Relaxed point defects in SrIn2S4 (I422)

Each is one defect in a periodic cell, named by the atoms that it adds and removes. Nearby atoms may have rearranged, and its site needn't be the most stable one. Unless it was free, the lattice is the bulk crystal's, which may come from another functional.

Cd in place of one In atom (CdIn15S32Sr8, charge -1), relaxed in r2SCAN+rVV10:
56
Lattice="7.4553 -7.4553 6.4596 7.4553 7.4553 6.4596 -7.4553 -7.4553 6.4596" pbc="T T T"
S 1.333 -5.058 4.845
S -1.33 -2.397 4.844
S 2.384 -1.323 4.826
S 5.067 1.337 4.838
In 3.736 -0.01 6.44
In 3.739 -7.445 6.474
In -0.001 -3.729 6.458
Cd 7.422 -3.732 6.456
Sr 7.455 -0.103 6.459
In 7.451 3.726 6.457
S -2.399 -8.782 8.034
S 2.4 1.329 8.035
S 5.071 -8.791 8.076
S -5.044 -6.125 8.08
S 2.389 -6.131 8.088
S -1.333 -5.059 8.071
S 6.063 -5.089 8.135
S 1.328 -2.396 8.07
S 8.84 -2.373 8.116
S 5.044 -1.33 8.081
S 6.124 2.391 8.073
S 8.781 5.064 8.07
In 7.458 -3.722 9.635
Sr -3.697 -11.166 9.698
In 0.003 -11.183 9.738
Sr 3.694 -11.195 9.711
In -3.697 -7.464 9.68
In 3.759 -7.45 9.693
In 0 -3.729 9.692
Sr 3.758 -3.74 9.676
Sr 11.149 -3.711 9.667
In 3.693 0.006 9.681
In 11.152 -0.008 9.694
In 7.455 3.725 9.683
S -1.391 -9.82 11.239
S 1.386 -12.535 11.255
S 2.407 -8.785 11.293
S 5.053 -6.126 11.34
S 1.328 -5.063 11.304
S 8.777 -5.058 11.295
S -1.329 -2.391 11.301
S 6.135 -2.395 11.296
S 2.383 -1.335 11.301
S 9.853 -1.327 11.34
S 5.067 1.324 11.282
S 12.5 1.333 11.292
Sr 0.002 -14.808 12.919
In 3.717 -7.468 12.933
Sr 7.453 -7.435 12.916
In 7.456 -3.729 12.917
In 3.719 0.012 12.9
Sr 7.456 -0.017 12.918
S 5.068 -8.778 14.549
S 2.388 -6.12 14.534
S 6.133 -5.059 14.539
S 8.777 -2.395 14.535

Cd in place of one In atom (CdIn15S32Sr8, charge +1), loosely relaxed in r2SCAN+rVV10:
56
Lattice="7.4553 -7.4553 6.4596 7.4553 7.4553 6.4596 -7.4553 -7.4553 6.4596" pbc="T T T"
In -0.054 -3.692 3.236
In 3.682 -0.037 3.214
Sr 3.726 3.673 3.518
S 1.26 -5.051 4.848
S -1.426 -2.391 4.83
S 2.404 -1.437 4.806
S 5.123 1.147 4.845
S 6.37 -3.012 5.728
In 3.732 -0.154 6.444
Sr -0.031 -7.438 6.495
In 3.735 -7.295 6.466
In -0.102 -3.728 6.456
In 7.446 3.733 6.453
Sr 7.448 -0.071 6.696
S 6.298 -4.465 7.232
S 2.384 1.322 7.896
S -2.434 -8.844 8.083
S 5.117 -8.606 8.069
S -5.096 -6.127 8.061
S 2.399 -6.023 8.104
S -1.415 -5.067 8.085
S 1.261 -2.398 8.06
S 6.097 2.404 8.061
S 8.735 5.085 8.068
S 5.009 -1.316 8.201
S 9.106 -2.199 8.334
In 7.404 -3.54 9.465
In 3.687 -7.411 9.695
In -0.051 -3.752 9.676
In 11.073 -0.105 9.685
In 3.618 0.106 9.693
Sr 3.61 -3.651 9.816
S 1.669 -12.719 11.066
S 8.587 -5.042 11.145
S 6.087 -2.399 11.244
S 12.472 1.323 11.17
S 2.342 -8.756 11.317
S 5.025 -6.063 11.285
S 1.283 -5.074 11.303
S -1.359 -2.394 11.306
S 2.344 -1.32 11.303
S 5.065 1.309 11.317
S 9.844 -1.323 11.482
Cd 1.79 -11.109 12.868
Sr 7.424 -7.483 12.877
In 3.724 -7.406 12.923
In 7.386 -3.729 12.916
In 3.73 -0.023 12.913
S 5.048 -8.763 14.506
S 2.339 -6.129 14.542
S 6.072 -5.072 14.573
S 8.572 -2.433 14.711
Sr 11.181 -3.683 15.832
Sr 3.603 -3.795 16.006
In 7.401 -3.981 16.363
Sr 7.461 -7.373 19.177

Cd in place of one In atom (CdIn15S32Sr8, charge +3), loosely relaxed in r2SCAN+rVV10:
56
Lattice="7.4553 -7.4553 6.4596 7.4553 7.4553 6.4596 -7.4553 -7.4553 6.4596" pbc="T T T"
Sr -3.585 -3.595 3.223
In 0.148 -3.492 3.283
Sr 3.842 3.562 3.432
S 1.478 -4.921 4.873
S -1.229 -2.251 4.921
S 5.194 1.268 4.897
S 2.398 -1.278 5.043
Cd 3.807 -4.091 5.833
Sr 0.106 -7.398 6.431
Sr -7.325 -7.402 6.451
In -3.662 -7.107 6.546
In -0.029 -3.694 6.518
In 7.431 3.722 6.507
In 3.783 0.091 6.568
Sr 0.193 -0.041 6.785
S 6.471 -4.67 7.682
S 2.692 -5.946 7.79
S -2.276 -8.658 7.883
S 8.828 5.183 7.996
S -1.218 -5.099 8.149
S 1.457 -2.452 8.125
S 5.163 -1.309 8.132
S 5.229 -8.68 8.221
S 2.549 1.466 8.241
S 6.286 2.441 8.243
S -5.003 -6.164 8.357
In 3.694 -7.266 9.608
In 0.087 -3.739 9.746
In -3.534 -7.707 9.808
In 4.03 0.163 9.754
In -0.153 -11.098 9.928
Sr 3.688 -3.414 10.028
In 7.105 -4.69 10.078
S -2.015 -10.002 11.066
S 2.448 -8.683 11.218
S 5.082 -5.968 11.223
S 6.379 -2.563 11.22
S -1.281 -2.378 11.33
S 9.851 -1.436 11.261
S 2.499 -1.02 11.345
S 12.586 1.197 11.312
S 1.434 -5.008 11.391
S 5.213 1.564 11.393
S 8.957 -5.193 11.534
S 1.285 -12.11 11.778
Sr -0.026 -7.55 12.811
In 3.882 -7.613 12.88
In 11.329 -0.333 12.872
In 7.709 -3.643 13.047
S 0.59 -10.98 13.37
S 2.406 -6.321 14.429
S 5.091 -8.891 14.572
S 6.384 -5.127 14.577
S 8.762 -2.284 14.786
Sr 3.853 -3.742 15.054
In 3.74 -7.501 16.137

Cd in place of one In atom (CdIn15S32Sr8, atomic moments summing to 0.6 μB), relaxed in r2SCAN+rVV10:
56
Lattice="7.4553 -7.4553 6.4596 7.4553 7.4553 6.4596 -7.4553 -7.4553 6.4596" pbc="T T T"
In -0.001 -3.712 3.227
In 3.707 -0.013 3.229
S 1.324 -5.059 4.838
S -1.338 -2.394 4.848
S 2.388 -1.361 4.837
S 5.104 1.249 4.845
Sr 0.007 0.001 6.445
In -3.717 -7.452 6.463
Sr 0.009 -7.458 6.475
In 3.748 -7.394 6.459
In 0 -3.728 6.459
In 3.747 -0.066 6.453
Sr 7.471 -0.048 6.548
In 7.451 3.729 6.459
S 6.1 -4.925 8.03
S 2.421 1.318 8.014
S -2.401 -8.798 8.089
S 5.106 -8.705 8.07
S -5.06 -6.122 8.074
S 2.395 -6.094 8.076
S -1.333 -5.065 8.073
S 1.329 -2.397 8.077
S 5.066 -1.347 8.115
S 6.119 2.404 8.078
S 8.778 5.073 8.065
S 8.907 -2.304 8.175
In 3.712 -7.441 9.686
Sr -3.719 -3.727 9.689
In 0.005 -3.741 9.69
Sr 3.722 -3.716 9.726
In 7.453 -3.613 9.66
In 3.709 0.019 9.689
In 11.161 -0.017 9.685
Sr 3.728 3.729 9.681
S 1.443 -12.602 11.188
S 8.761 -5.041 11.25
S -1.361 -9.982 11.346
S 2.393 -8.785 11.299
S 5.06 -6.111 11.287
S 1.327 -5.067 11.314
S -1.331 -2.401 11.296
S 6.12 -2.37 11.336
S 2.397 -1.33 11.311
S 5.073 1.322 11.304
S 12.519 1.348 11.26
S 9.875 -1.321 11.358
Cd 0.35 -11.182 12.914
In 3.738 -7.457 12.911
In 7.477 -3.728 12.916
S 5.075 -8.773 14.53
S 2.397 -6.123 14.522
S 6.117 -5.081 14.495
S 8.763 -2.409 14.578
Sr 3.714 -3.74 16.111
In 7.446 -3.826 16.168
Sr 7.47 -7.397 19.282

Cd in place of one In atom (CdIn15S32Sr8, charge +2, atomic moments summing to 0.6 μB), loosely relaxed in r2SCAN+rVV10:
56
Lattice="7.4553 -7.4553 6.4596 7.4553 7.4553 6.4596 -7.4553 -7.4553 6.4596" pbc="T T T"
In -0.072 -3.693 3.24
In 3.668 -0.024 3.197
Sr 3.724 3.679 3.589
S 1.248 -5.047 4.847
S -1.452 -2.395 4.829
S 2.414 -1.442 4.791
S 5.109 1.153 4.832
S 6.434 -3.019 5.732
In 3.719 -0.141 6.435
Sr -0.047 -0.048 6.392
Sr -0.046 -7.399 6.519
In 3.717 -7.317 6.473
In -0.115 -3.724 6.453
In 7.432 3.731 6.454
Sr 7.44 -0.012 6.701
S 6.463 -4.409 7.146
S 2.363 1.321 7.885
S -5.128 -6.118 8.024
S -2.454 -8.84 8.074
S 5.109 -8.607 8.076
S 2.415 -6.013 8.116
S -1.453 -5.054 8.077
S 1.249 -2.403 8.06
S 6.084 2.402 8.059
S 8.705 5.098 8.064
S 5.001 -1.336 8.181
S 9.127 -2.219 8.294
In 7.437 -3.405 9.561
In 3.669 -7.43 9.711
In -0.073 -3.756 9.667
In 11.063 -0.101 9.693
In 3.605 0.107 9.674
Sr 3.547 -3.651 9.878
S 1.666 -12.69 11.066
S 8.553 -5.028 11.142
S 12.455 1.34 11.192
S 2.325 -8.79 11.344
S 5 -6.065 11.291
S 1.248 -5.09 11.304
S -1.372 -2.397 11.307
S 6.03 -2.362 11.281
S 2.314 -1.313 11.278
S 5.026 1.32 11.31
S 9.816 -1.317 11.476
Cd 2.178 -11.184 12.91
In 3.709 -7.401 12.934
In 7.346 -3.726 12.915
In 3.71 -0.048 12.892
S 5.026 -8.768 14.515
S 2.315 -6.137 14.55
S 6.031 -5.09 14.55
S 8.557 -2.419 14.682
Sr 11.179 -3.676 15.775
Sr 3.549 -3.798 15.948
In 7.433 -4.032 16.269
Sr 7.443 -7.436 19.122
